Relaxed structures: Cmcm ZrSi2(010) on Cmcm ScGe(001)

3 cells of ZrSi2(010) on 2 of ScGe(001), with [10-1] along [1-10]; the film is strained by +4.5% and −4.6% in the plane and +0.5% along its normal. The learned potential PET-MAD placed the film on the substrate, for up to three pairs of terminations. DFT then relaxed up to 6 Å on each side of the interface, with the rest of the substrate held and the rest of the film rigid, and the same atoms of each slab alone.

The interface (14 Ge, 14 Sc, 24 Si and 12 Zr atoms), relaxed in r2SCAN+rVV10:
64
Lattice="-2.0044 5.0322 0 -6.0131 -5.0322 0 0 0 40.32" pbc="T T F"
Ge -6.008 -0.603 7.073
Ge -1.999 -0.603 7.073
Sc -6.009 -3.626 7.247
Sc -4.004 1.406 7.247
Sc -4.007 -1.298 9.027
Sc -2.002 3.734 9.027
Ge -6.011 0.945 9.071
Ge -2.002 0.945 9.071
Sc -6.01 -3.628 10.97
Ge -6.012 -0.882 10.958
Ge -2.003 -0.882 10.958
Sc -4.006 1.404 10.97
Sc -4.009 -1.374 12.828
Ge -6.013 0.902 12.828
Ge -2.004 0.902 12.828
Sc -2.004 3.658 12.828
Sc -6.054 -3.656 14.71
Ge -6.018 -0.894 14.724
Ge -1.98 -0.904 14.735
Sc -3.994 1.382 14.718
Ge -6.053 0.929 16.529
Sc -3.947 -1.369 16.613
Ge -2.055 0.907 16.646
Sc -2.026 3.693 16.706
Sc -6.02 -3.505 18.424
Ge -5.864 -0.81 18.419
Sc -4.158 1.372 18.41
Ge -1.845 -0.657 18.786
Zr -3.855 -1.763 20.508
Zr -7.22 -0.382 20.685
Zr -2.458 1.383 20.818
Si -6.091 -2.851 21.237
Si -4.914 0.713 21.217
Si -1.524 -1.157 21.493
Si -5.482 -1.111 22.779
Si -0.818 0.595 22.908
Si -4.18 2.195 22.963
Zr -4.508 -3.627 23.745
Zr -3.172 -0.291 23.763
Zr -1.815 3.092 23.759
Si -6.171 -2.795 25.879
Si -3.835 -1.953 25.897
Si -1.494 -1.117 25.879
Si -7.175 -0.276 25.897
Si -4.835 0.56 25.879
Si -2.498 1.402 25.897
Zr -5.507 -1.114 28.028
Zr -0.831 0.563 28.028
Zr -4.171 2.24 28.028
Si -4.505 -3.632 28.841
Si -3.169 -0.277 28.841
Si -1.833 3.078 28.841
Si -3.841 -1.954 30.388
Si -7.182 -0.276 30.388
Si -2.505 1.401 30.388
Zr -6.175 -2.793 31.161
Zr -1.498 -1.115 31.161
Zr -4.838 0.562 31.161
Si -4.488 -3.491 33.324
Si -5.393 -1.211 33.342
Si -3.152 -0.136 33.324
Si -0.716 0.467 33.342
Si -4.057 2.144 33.342
Si -1.815 3.219 33.324

The slab of Cmcm ScGe(001) alone (14 Ge and 14 Sc atoms), relaxed in r2SCAN+rVV10:
28
Lattice="-2.0044 5.0322 0 -6.0131 -5.0322 0 0 0 25.6" pbc="T T F"
Ge -6.008 -0.603 7.047
Ge -1.999 -0.603 7.047
Sc -6.009 -3.626 7.22
Sc -4.004 1.406 7.22
Sc -4.007 -1.298 9.001
Ge -6.011 0.945 9.045
Ge -2.002 0.945 9.045
Sc -2.002 3.734 9.001
Sc -6.01 -3.628 10.943
Ge -6.012 -0.882 10.932
Ge -2.003 -0.882 10.932
Sc -4.006 1.404 10.943
Sc -4.009 -1.374 12.802
Ge -6.013 0.902 12.802
Ge -2.004 0.902 12.802
Sc -2.004 3.658 12.802
Sc -6.017 -3.646 14.687
Ge -6.011 -0.913 14.693
Ge -2.003 -0.913 14.693
Sc -4.013 1.387 14.687
Sc -4.009 -1.329 16.618
Ge -6.015 0.902 16.596
Ge -2.007 0.902 16.596
Sc -2.005 3.704 16.617
Sc -6.018 -3.626 18.412
Sc -4.013 1.406 18.412
Ge -6.015 -0.607 18.604
Ge -2.007 -0.606 18.605

The strained slab of Cmcm ZrSi2(010) alone (24 Si and 12 Zr atoms), relaxed in r2SCAN+rVV10:
36
Lattice="-2.0044 5.0322 0 -6.0131 -5.0322 0 0 0 25.6" pbc="T T F"
Si -4.838 0.568 5.524
Zr -3.836 -1.948 6.331
Zr -7.118 -0.221 6.541
Zr -2.557 1.357 6.54
Si -6.165 -2.774 7.12
Si -1.506 -1.123 7.119
Si -5.451 -0.968 8.477
Si -4.223 2.103 8.477
Si -0.829 0.567 8.653
Zr -4.538 -3.562 9.505
Zr -3.132 -0.336 9.505
Zr -1.831 3.083 9.465
Si -6.174 -2.79 11.612
Si -3.837 -1.948 11.631
Si -1.497 -1.112 11.612
Si -7.178 -0.271 11.631
Si -4.838 0.565 11.612
Si -2.501 1.406 11.631
Zr -5.51 -1.11 13.762
Zr -0.833 0.568 13.762
Zr -4.174 2.245 13.762
Si -4.508 -3.627 14.575
Si -3.172 -0.272 14.575
Si -1.836 3.083 14.575
Si -3.844 -1.949 16.121
Si -7.185 -0.272 16.121
Si -2.508 1.406 16.121
Zr -6.177 -2.788 16.895
Zr -1.501 -1.111 16.895
Zr -4.841 0.567 16.895
Si -4.491 -3.486 19.058
Si -5.396 -1.206 19.075
Si -3.155 -0.131 19.058
Si -0.719 0.471 19.075
Si -4.06 2.149 19.075
Si -1.818 3.224 19.058

The interface (14 Ge, 14 Sc, 24 Si and 12 Zr atoms), relaxed in r2SCAN+rVV10:
64
Lattice="-2.0044 5.0322 0 -6.0131 -5.0322 0 0 0 40.32" pbc="T T F"
Ge -6.008 -0.603 6.873
Ge -1.999 -0.603 6.873
Sc -6.009 -3.626 7.047
Sc -4.004 1.406 7.047
Sc -4.007 -1.298 8.827
Sc -2.002 3.734 8.827
Ge -6.011 0.945 8.871
Ge -2.002 0.945 8.871
Sc -6.01 -3.628 10.769
Ge -6.012 -0.882 10.758
Ge -2.003 -0.882 10.758
Sc -4.006 1.404 10.769
Sc -4.009 -1.374 12.628
Ge -6.013 0.902 12.628
Ge -2.004 0.902 12.628
Sc -2.004 3.658 12.628
Sc -6.008 -3.683 14.516
Ge -6.023 -0.942 14.518
Ge -2.001 -0.91 14.539
Sc -4.014 1.366 14.534
Sc -4.052 -1.423 16.448
Ge -6.037 0.832 16.352
Ge -1.993 0.909 16.382
Sc -1.967 3.624 16.469
Sc -4.096 1.462 18.123
Sc -5.932 -3.832 18.338
Ge -2.103 -0.762 18.331
Ge -5.898 -0.952 18.545
Si -3.926 -2.179 19.667
Si -2.333 1.12 20.069
Si -7.212 -0.432 20.53
Zr -4.798 0.337 21.112
Zr -3.563 3.657 21.103
Zr -6.144 -2.905 21.25
Si -5.482 -1.261 23.309
Si -3.139 -0.496 23.253
Si -0.807 0.315 23.279
Si -6.466 1.172 23.266
Si -4.158 2.014 23.268
Si -1.831 2.878 23.278
Zr -3.812 -2.166 25.435
Zr -7.153 -0.489 25.435
Zr -2.476 1.189 25.435
Si -6.151 -3.006 26.248
Si -4.815 0.349 26.248
Si -3.478 3.704 26.248
Si -5.481 -1.33 27.786
Si -0.804 0.347 27.786
Si -4.144 2.025 27.786
Zr -3.142 -0.488 28.602
Zr -6.483 1.189 28.602
Zr -1.806 2.867 28.602
Si -6.145 -3.006 30.735
Si -4.809 0.349 30.735
Si -3.473 3.703 30.735
Si -3.809 -2.165 30.764
Si -7.15 -0.488 30.764
Si -2.473 1.19 30.764
Zr -5.482 -1.329 32.864
Zr -0.805 0.349 32.864
Zr -4.146 2.026 32.864
Si -3.144 -0.492 33.498
Si -6.484 1.186 33.498
Si -1.808 2.863 33.498

The strained slab of Cmcm ZrSi2(010) alone (24 Si and 12 Zr atoms), relaxed in r2SCAN+rVV10:
36
Lattice="-2.0044 5.0322 0 -6.0131 -5.0322 0 0 0 26.88" pbc="T T F"
Si -3.846 -2.202 6.962
Si -7.186 -0.524 6.962
Si -2.51 1.153 6.962
Zr -6.184 -3.039 7.594
Zr -4.848 0.316 7.594
Zr -3.512 3.671 7.594
Si -5.512 -1.359 9.723
Si -3.174 -0.52 9.693
Si -0.835 0.318 9.723
Si -6.514 1.157 9.693
Si -4.176 1.995 9.723
Si -1.837 2.835 9.693
Zr -3.843 -2.196 11.856
Zr -7.184 -0.519 11.856
Zr -2.507 1.159 11.856
Si -6.182 -3.036 12.669
Si -4.846 0.319 12.669
Si -3.51 3.674 12.669
Si -5.512 -1.36 14.206
Si -0.835 0.317 14.206
Si -4.176 1.995 14.206
Zr -3.174 -0.518 15.022
Zr -6.514 1.159 15.022
Zr -1.837 2.836 15.022
Si -6.176 -3.036 17.155
Si -3.84 -2.195 17.185
Si -7.181 -0.518 17.185
Si -4.84 0.318 17.155
Si -2.504 1.16 17.185
Si -3.504 3.673 17.155
Zr -5.513 -1.359 19.285
Zr -0.836 0.318 19.285
Zr -4.177 1.996 19.285
Si -3.175 -0.522 19.918
Si -6.516 1.155 19.918
Si -1.839 2.833 19.918

The interface (14 Ge, 14 Sc, 24 Si and 12 Zr atoms), relaxed in r2SCAN+rVV10:
64
Lattice="-2.0044 5.0322 0 -6.0131 -5.0322 0 0 0 40.32" pbc="T T F"
Ge -6.008 -0.603 7.096
Ge -1.999 -0.603 7.096
Sc -6.009 -3.626 7.269
Sc -4.004 1.406 7.269
Sc -4.007 -1.298 9.05
Sc -2.002 3.734 9.05
Ge -6.011 0.945 9.094
Ge -2.002 0.945 9.094
Sc -6.01 -3.628 10.992
Ge -6.012 -0.882 10.981
Ge -2.003 -0.882 10.981
Sc -4.006 1.404 10.992
Sc -4.009 -1.374 12.851
Ge -6.013 0.902 12.851
Ge -2.004 0.902 12.851
Sc -2.004 3.658 12.851
Sc -6.018 -3.651 14.726
Ge -6.016 -0.901 14.748
Sc -4.001 1.355 14.735
Ge -1.992 -0.932 14.753
Sc -4 -1.385 16.594
Ge -1.988 0.877 16.626
Ge -6.035 0.97 16.598
Sc -1.999 3.628 16.634
Ge -5.979 -0.859 18.449
Sc -3.97 1.233 18.454
Sc -6.036 -3.694 18.557
Ge -1.966 -0.953 18.65
Si -6.338 0.542 20.587
Si -1.766 2.143 20.643
Si -5.419 -1.997 20.723
Si -3.226 -0.889 20.796
Si -0.779 -0.162 20.787
Si -4.055 1.445 21.028
Zr -7.073 -1.139 22.815
Zr -3.747 -2.748 22.933
Zr -2.379 0.547 22.975
Si -6.051 -3.643 23.73
Si -4.759 -0.263 23.744
Si -3.387 3.079 23.757
Si -5.407 -1.948 25.28
Si -0.73 -0.271 25.28
Si -4.071 1.407 25.28
Zr -3.069 -1.107 26.096
Zr -6.409 0.571 26.096
Zr -1.732 2.248 26.096
Si -6.073 -3.626 28.225
Si -3.736 -2.784 28.244
Si -7.077 -1.107 28.244
Si -4.737 -0.271 28.225
Si -2.4 0.57 28.244
Si -3.4 3.084 28.225
Zr -5.409 -1.947 30.349
Zr -0.732 -0.269 30.349
Zr -4.072 1.408 30.349
Si -3.071 -1.109 31.274
Si -6.411 0.569 31.274
Si -1.734 2.246 31.274
Si -3.739 -2.785 32.941
Si -7.08 -1.108 32.941
Si -2.403 0.569 32.941
Zr -6.079 -3.624 33.309
Zr -4.742 -0.269 33.309
Zr -3.406 3.086 33.309

The strained slab of Cmcm ZrSi2(010) alone (24 Si and 12 Zr atoms), relaxed in r2SCAN+rVV10:
36
Lattice="-2.0044 5.0322 0 -6.0131 -5.0322 0 0 0 25.6" pbc="T T F"
Si -5.348 -1.795 6.498
Si -2.91 -1.202 6.498
Si -0.671 -0.117 6.5
Si -6.252 0.472 6.494
Si -4.008 1.558 6.501
Si -1.575 2.148 6.498
Zr -3.69 -2.778 8.718
Zr -7.03 -1.102 8.72
Zr -2.354 0.576 8.723
Si -6.034 -3.617 9.479
Si -4.699 -0.262 9.479
Si -3.362 3.093 9.479
Si -5.364 -1.943 11.036
Si -0.687 -0.266 11.036
Si -4.027 1.412 11.036
Zr -3.025 -1.101 11.851
Zr -6.366 0.576 11.851
Zr -1.689 2.253 11.851
Si -6.029 -3.62 13.981
Si -3.693 -2.779 13.999
Si -7.033 -1.102 13.999
Si -4.693 -0.266 13.981
Si -2.356 0.576 13.999
Si -3.357 3.089 13.981
Zr -5.365 -1.942 16.105
Zr -0.689 -0.264 16.105
Zr -4.029 1.413 16.105
Si -3.027 -1.103 17.029
Si -6.368 0.574 17.029
Si -1.691 2.251 17.029
Si -3.696 -2.78 18.697
Si -7.037 -1.103 18.697
Si -2.36 0.575 18.697
Zr -6.035 -3.619 19.064
Zr -4.699 -0.264 19.064
Zr -3.363 3.091 19.064
